Relaxed surfaces of Sr2ScFeO5 (Ima2)

Miller indices refer to the conventional cell with roughly a = 15.2 Å, b = 5.9 Å, c = 5.7 Å. A slab's termination, or an adsorbate's site, needn't be the most stable one. Unless it was free, the lattice is the bulk crystal's, which may come from another functional.

A (010) slab (6 Fe, 30 O, 6 Sc and 12 Sr atoms), relaxed in r2SCAN+U:
54
Lattice="5.7202 0 0 0 15.2475 0 0 0 24.2333" pbc="T T F"
O 1.012 0 6.843
O 1.015 7.634 6.851
O 0.76 11.441 7.183
Fe 2.508 11.441 7.514
O 3.159 2.136 7.595
O 3.159 5.493 7.597
Sc 2.633 0.121 7.874
Sr 5.629 1.75 7.934
Sr 5.631 5.879 7.93
Sc 2.635 7.508 7.882
Sr 5.622 9.39 7.996
Sr 5.624 13.494 7.995
O 3.075 9.76 8.061
O 3.078 13.125 8.05
Fe 2.781 3.814 8.302
O 0.942 3.814 8.859
O 4.35 0.13 9.347
O 4.356 7.502 9.34
O 1.546 0.283 9.492
O 1.555 7.34 9.502
O 3.785 3.812 9.967
O 0.195 9.792 10.447
O 0.187 13.083 10.447
Fe 5.626 3.813 10.484
Sr 2.917 9.308 10.687
Sr 2.922 13.565 10.68
Sc 0.045 7.631 10.861
Sc 0.044 15.242 10.865
Sr 2.918 1.678 11.032
Sr 2.928 5.947 11.037
Fe 5.624 11.437 11.247
O 0.191 2.16 11.268
O 0.179 5.469 11.268
O 3.781 11.437 11.758
O 1.548 7.911 12.236
O 1.555 14.955 12.225
O 4.356 7.764 12.38
O 4.359 15.115 12.386
O 0.938 11.436 12.873
Fe 2.781 11.437 13.425
Sr 5.628 1.763 13.721
O 3.084 2.132 13.656
O 3.089 5.502 13.666
Sr 5.631 5.873 13.721
Sr 5.634 9.374 13.813
Sr 5.632 13.501 13.81
Sc 2.637 15.127 13.843
Sc 2.638 7.747 13.851
O 3.161 9.763 14.139
O 3.16 13.112 14.138
Fe 2.521 3.817 14.196
O 0.772 3.817 14.515
O 1.019 0.013 14.877
O 1.021 7.617 14.887

A (010) slab with H added as an adsorbate (6 Fe, 1 H, 30 O, 6 Sc and 12 Sr atoms, net moment 1 μB), relaxed in r2SCAN+U with the first 16 atoms held:
55
Lattice="5.7202 0 0 0 15.2475 0 0 0 24.2333" pbc="T T F"
O 1.012 0 6.843
O 1.015 7.634 6.851
O 0.76 11.441 7.183
Fe 2.508 11.441 7.514
O 3.159 2.136 7.595
O 3.159 5.493 7.597
Sc 2.633 0.121 7.874
Sr 5.629 1.75 7.934
Sr 5.631 5.879 7.93
Sc 2.635 7.508 7.882
Sr 5.622 9.39 7.996
Sr 5.624 13.494 7.995
O 3.075 9.76 8.061
O 3.078 13.125 8.05
Fe 2.781 3.814 8.302
O 0.942 3.814 8.859
O 4.371 7.511 9.327
O 4.332 0.137 9.367
O 1.534 0.283 9.494
O 1.566 7.338 9.496
O 3.789 3.801 9.96
O 0.224 9.817 10.421
Fe 5.628 3.818 10.496
O 0.181 13.114 10.478
Sr 2.938 9.291 10.674
Sr 2.899 13.554 10.673
Sc 0.031 0.018 10.878
Sc 0.061 7.633 10.863
Sr 2.895 1.681 10.962
Sr 2.942 5.943 11.064
O 0.166 5.482 11.248
Fe 5.634 11.435 11.24
O 0.172 2.147 11.266
O 3.788 11.44 11.739
O 1.565 7.933 12.222
O 4.374 7.817 12.346
O 1.553 14.996 12.254
O 4.328 15.182 12.423
O 0.956 11.44 12.865
Fe 2.8 11.39 13.407
O 3.154 5.622 13.634
Sr 5.652 5.848 13.742
Sr 5.683 1.717 13.782
Sc 2.662 7.727 13.846
Sr 5.659 9.356 13.804
Sr 5.651 13.477 13.803
Sc 2.681 14.999 13.869
Fe 2.588 3.923 14.137
O 3.214 13.058 14.141
O 3.195 9.761 14.154
O 3.204 1.96 14.389
O 0.799 3.77 14.357
O 1.043 7.626 14.882
O 1.081 15.193 14.93
H 2.788 1.859 15.259

A (010) slab with H added as an adsorbate (6 Fe, 1 H, 30 O, 6 Sc and 12 Sr atoms, net moment 1 μB), relaxed in r2SCAN+U with the first 16 atoms held:
55
Lattice="5.7202 0 0 0 15.2475 0 0 0 24.2333" pbc="T T F"
O 1.012 0 6.843
O 1.015 7.634 6.851
O 0.76 11.441 7.183
Fe 2.508 11.441 7.514
O 3.159 2.136 7.595
O 3.159 5.493 7.597
Sc 2.633 0.121 7.874
Sr 5.629 1.75 7.934
Sr 5.631 5.879 7.93
Sc 2.635 7.508 7.882
Sr 5.622 9.39 7.996
Sr 5.624 13.494 7.995
O 3.075 9.76 8.061
O 3.078 13.125 8.05
Fe 2.781 3.814 8.302
O 0.942 3.814 8.859
O 4.355 0.11 9.344
O 4.376 7.524 9.318
O 1.552 0.285 9.504
O 1.574 7.351 9.51
O 3.798 3.816 9.947
O 0.193 9.822 10.433
O 0.229 13.071 10.438
Fe 5.625 3.813 10.501
Sr 2.917 13.574 10.642
Sr 2.945 9.284 10.667
Sc 0.037 0.011 10.861
Sc 0.05 7.617 10.868
Sr 2.932 1.728 11.026
Sr 2.937 5.93 11.077
Fe 5.672 11.442 11.249
O 0.091 2.119 11.267
O 0.127 5.488 11.255
O 3.854 11.492 11.873
O 1.544 7.977 12.23
O 1.545 14.915 12.238
O 4.341 7.851 12.329
O 4.332 14.954 12.379
O 1.022 11.438 12.874
Fe 2.817 11.322 13.437
O 3.104 2.015 13.59
O 3.094 5.636 13.622
Sr 5.712 13.519 13.731
Sc 2.672 0.033 13.792
Sr 5.635 1.786 13.806
Sr 5.604 5.824 13.79
Sr 5.652 9.337 13.773
Sc 2.63 7.678 13.851
Fe 2.536 3.835 13.961
O 3.198 9.753 14.235
O 0.75 3.796 14.393
O 3.226 13.047 14.429
O 1.01 7.64 14.887
O 1.109 15.156 14.914
H 2.912 13.014 15.34

A (010) slab with H added as an adsorbate (6 Fe, 1 H, 30 O, 6 Sc and 12 Sr atoms, net moment 1 μB), relaxed in r2SCAN+U with the first 16 atoms held:
55
Lattice="5.7202 0 0 0 15.2475 0 0 0 24.2333" pbc="T T F"
O 1.012 0 6.843
O 1.015 7.634 6.851
O 0.76 11.441 7.183
Fe 2.508 11.441 7.514
O 3.159 2.136 7.595
O 3.159 5.493 7.597
Sc 2.633 0.121 7.874
Sr 5.629 1.75 7.934
Sr 5.631 5.879 7.93
Sc 2.635 7.508 7.882
Sr 5.622 9.39 7.996
Sr 5.624 13.494 7.995
O 3.075 9.76 8.061
O 3.078 13.125 8.05
Fe 2.781 3.814 8.302
O 0.942 3.814 8.859
O 4.354 0.114 9.324
O 4.377 7.514 9.324
O 1.566 0.269 9.527
O 1.574 7.329 9.505
O 3.778 3.813 9.965
O 0.226 9.807 10.417
O 0.236 13.093 10.444
Fe 5.617 3.822 10.487
Sr 2.877 13.54 10.649
Sr 2.943 9.303 10.695
Sc 0.017 -0.001 10.827
Sc 0.063 7.621 10.867
Sr 2.911 1.726 11.041
Sr 2.96 5.965 11.079
O 0.106 2.122 11.231
Fe 5.66 11.429 11.22
O 0.147 5.472 11.265
O 3.837 11.48 11.79
O 1.56 7.945 12.229
O 4.363 7.836 12.332
O 1.425 14.958 12.345
O 4.273 15.004 12.314
O 0.99 11.442 12.844
Fe 2.818 11.437 13.448
O 3.118 5.627 13.649
Sr 5.626 1.805 13.7
O 3.082 1.92 13.674
Sr 5.613 13.431 13.7
Sc 2.741 15.133 13.728
Sr 5.657 5.82 13.793
Sr 5.662 9.353 13.779
Sc 2.656 7.721 13.854
Fe 2.604 3.841 14.062
O 3.201 9.79 14.161
O 3.187 13.134 14.187
O 0.731 3.75 14.419
O 1.042 7.648 14.896
O 0.973 15.177 15.061
H 1.088 0.003 16.011

A (010) slab with H added as an adsorbate (6 Fe, 1 H, 30 O, 6 Sc and 12 Sr atoms, net moment 1 μB), relaxed in r2SCAN+U with the first 16 atoms held:
55
Lattice="5.7202 0 0 0 15.2475 0 0 0 24.2333" pbc="T T F"
O 1.012 0 6.843
O 1.015 7.634 6.851
O 0.76 11.441 7.183
Fe 2.508 11.441 7.514
O 3.159 2.136 7.595
O 3.159 5.493 7.597
Sc 2.633 0.121 7.874
Sr 5.629 1.75 7.934
Sr 5.631 5.879 7.93
Sc 2.635 7.508 7.882
Sr 5.622 9.39 7.996
Sr 5.624 13.494 7.995
O 3.075 9.76 8.061
O 3.078 13.125 8.05
Fe 2.781 3.814 8.302
O 0.942 3.814 8.859
O 4.355 0.13 9.344
O 4.358 7.5 9.344
O 1.548 0.291 9.494
O 1.551 7.334 9.5
O 3.79 3.814 9.968
O 0.195 9.794 10.438
O 0.194 13.082 10.436
Fe 5.629 3.815 10.481
Sr 2.926 9.312 10.687
Sr 2.926 13.565 10.683
Sc 0.047 7.647 10.862
Sc 0.047 15.229 10.861
Sr 2.92 1.671 11.051
Sr 2.922 5.956 11.055
Fe 5.631 11.438 11.24
O 0.208 2.177 11.304
O 0.205 5.451 11.307
O 3.794 11.439 11.768
O 1.546 7.938 12.229
O 1.547 14.938 12.226
O 4.367 7.786 12.379
O 4.367 15.09 12.378
O 0.947 11.438 12.86
Fe 2.783 11.439 13.432
Sr 5.617 1.732 13.713
O 3.049 2.016 13.671
O 3.049 5.613 13.674
Sr 5.617 5.899 13.715
Sr 5.618 9.394 13.807
Sr 5.618 13.483 13.807
Sc 2.621 7.752 13.855
Sc 2.621 15.125 13.853
Fe 2.663 3.814 14.018
O 3.156 9.77 14.158
O 3.156 13.107 14.159
O 0.725 3.814 14.796
O 0.981 0.004 14.88
O 0.981 7.627 14.883
H 0.763 3.813 15.756

A (010) slab with H added as an adsorbate (6 Fe, 1 H, 30 O, 6 Sc and 12 Sr atoms, net moment 1 μB), relaxed in r2SCAN+U with the first 16 atoms held:
55
Lattice="5.7202 0 0 0 15.2475 0 0 0 24.2333" pbc="T T F"
O 1.012 0 6.843
O 1.015 7.634 6.851
O 0.76 11.441 7.183
Fe 2.508 11.441 7.514
O 3.159 2.136 7.595
O 3.159 5.493 7.597
Sc 2.633 0.121 7.874
Sr 5.629 1.75 7.934
Sr 5.631 5.879 7.93
Sc 2.635 7.508 7.882
Sr 5.622 9.39 7.996
Sr 5.624 13.494 7.995
O 3.075 9.76 8.061
O 3.078 13.125 8.05
Fe 2.781 3.814 8.302
O 0.942 3.814 8.859
O 4.355 0.127 9.344
O 4.358 7.503 9.343
O 1.55 0.292 9.494
O 1.554 7.332 9.502
O 3.787 3.814 9.964
O 0.194 9.791 10.444
O 0.195 13.085 10.442
Fe 5.625 3.815 10.479
Sr 2.924 9.31 10.69
Sr 2.924 13.567 10.686
Sc 0.047 7.641 10.861
Sc 0.046 15.234 10.86
Sr 2.919 1.685 11.049
Sr 2.92 5.942 11.054
Fe 5.632 11.438 11.243
O 0.182 2.17 11.286
O 0.18 5.458 11.29
O 3.795 11.439 11.769
O 1.553 7.923 12.227
O 1.555 14.954 12.223
O 4.37 7.773 12.386
O 4.371 15.103 12.386
O 0.951 11.439 12.861
Fe 2.786 11.439 13.433
Sr 5.629 1.755 13.706
O 3.075 2.054 13.651
O 3.076 5.576 13.656
Sr 5.628 5.876 13.71
Sc 2.631 7.737 13.848
Sr 5.629 9.382 13.806
Sr 5.63 13.496 13.807
Sc 2.632 15.141 13.845
Fe 2.616 3.814 14.088
O 3.156 9.762 14.146
O 3.156 13.116 14.146
O 0.991 0.028 14.872
O 0.774 3.816 14.87
O 0.99 7.605 14.874
H 0.796 3.807 15.833

A (010) slab with H added as an adsorbate (6 Fe, 1 H, 30 O, 6 Sc and 12 Sr atoms, net moment 1 μB), relaxed in r2SCAN+U with the first 16 atoms held:
55
Lattice="5.7202 0 0 0 15.2475 0 0 0 24.2333" pbc="T T F"
O 1.012 0 6.843
O 1.015 7.634 6.851
O 0.76 11.441 7.183
Fe 2.508 11.441 7.514
O 3.159 2.136 7.595
O 3.159 5.493 7.597
Sc 2.633 0.121 7.874
Sr 5.629 1.75 7.934
Sr 5.631 5.879 7.93
Sc 2.635 7.508 7.882
Sr 5.622 9.39 7.996
Sr 5.624 13.494 7.995
O 3.075 9.76 8.061
O 3.078 13.125 8.05
Fe 2.781 3.814 8.302
O 0.942 3.814 8.859
O 4.358 0.109 9.322
O 4.378 7.521 9.316
O 1.57 0.272 9.53
O 1.574 7.325 9.507
O 3.784 3.81 9.953
O 0.232 9.808 10.422
Fe 5.616 3.823 10.485
O 0.243 13.097 10.45
Sr 2.938 9.292 10.701
Sr 2.88 13.544 10.651
Sc 0.018 0.003 10.824
Sc 0.056 7.615 10.863
Sr 2.907 1.746 11.04
Sr 2.946 5.941 11.095
O 0.096 2.118 11.224
Fe 5.662 11.431 11.221
O 0.122 5.477 11.259
O 3.838 11.481 11.788
O 1.552 7.93 12.232
O 4.357 7.832 12.333
O 4.283 15.009 12.32
O 1.434 14.978 12.354
O 0.991 11.447 12.847
Fe 2.821 11.437 13.446
O 3.116 5.61 13.644
Sr 5.647 1.804 13.684
O 3.125 1.943 13.674
Sr 5.625 13.435 13.705
Sc 2.757 15.137 13.729
Sr 5.641 5.834 13.787
Sr 5.66 9.353 13.773
Sc 2.649 7.706 13.857
Fe 2.572 3.804 13.982
O 3.196 9.787 14.155
O 3.192 13.14 14.183
O 0.772 3.768 14.377
O 1.034 7.65 14.895
O 0.992 15.194 15.06
H 1.105 0.014 16.011

A (010) slab (6 Fe, 30 O, 6 Sc and 12 Sr atoms, net moment 2 μB), relaxed in r2SCAN+U with the first 16 atoms held:
54
Lattice="5.7202 0 0 0 15.2475 0 0 0 24.2333" pbc="T T F"
O 1.012 0 6.843
O 1.015 7.634 6.851
O 0.76 11.441 7.183
Fe 2.508 11.441 7.514
O 3.159 2.136 7.595
O 3.159 5.493 7.597
Sc 2.633 0.121 7.874
Sr 5.629 1.75 7.934
Sr 5.631 5.879 7.93
Sc 2.635 7.508 7.882
Sr 5.622 9.39 7.996
Sr 5.624 13.494 7.995
O 3.075 9.76 8.061
O 3.078 13.125 8.05
Fe 2.781 3.814 8.302
O 0.942 3.814 8.859
O 4.352 0.124 9.347
O 4.355 7.505 9.347
O 1.549 0.289 9.493
O 1.552 7.331 9.499
O 3.794 3.814 9.959
O 0.197 9.789 10.449
O 0.195 13.083 10.446
Fe 5.632 3.814 10.489
Sr 2.922 9.307 10.678
Sr 2.92 13.566 10.672
Sc 0.048 -0.001 10.866
Sc 0.05 7.626 10.868
Sr 2.928 1.683 11.027
Sr 2.929 5.941 11.033
Fe 5.626 11.437 11.243
O 0.17 2.152 11.267
O 0.169 5.472 11.274
O 3.782 11.438 11.749
O 1.563 7.92 12.226
O 1.562 14.954 12.222
O 4.371 7.756 12.401
O 4.37 15.117 12.398
O 0.945 11.438 12.868
Fe 2.788 11.438 13.417
O 3.082 2.105 13.644
Sr 5.666 1.755 13.737
O 3.084 5.522 13.651
Sr 5.667 5.874 13.742
Sc 2.654 7.764 13.842
Sr 5.643 9.382 13.81
Sr 5.641 13.493 13.809
Sc 2.653 15.112 13.839
Fe 2.595 3.814 13.922
O 3.174 9.769 14.136
O 3.174 13.107 14.136
O 0.945 3.813 14.383
O 1.032 0.001 14.872
O 1.034 7.629 14.876
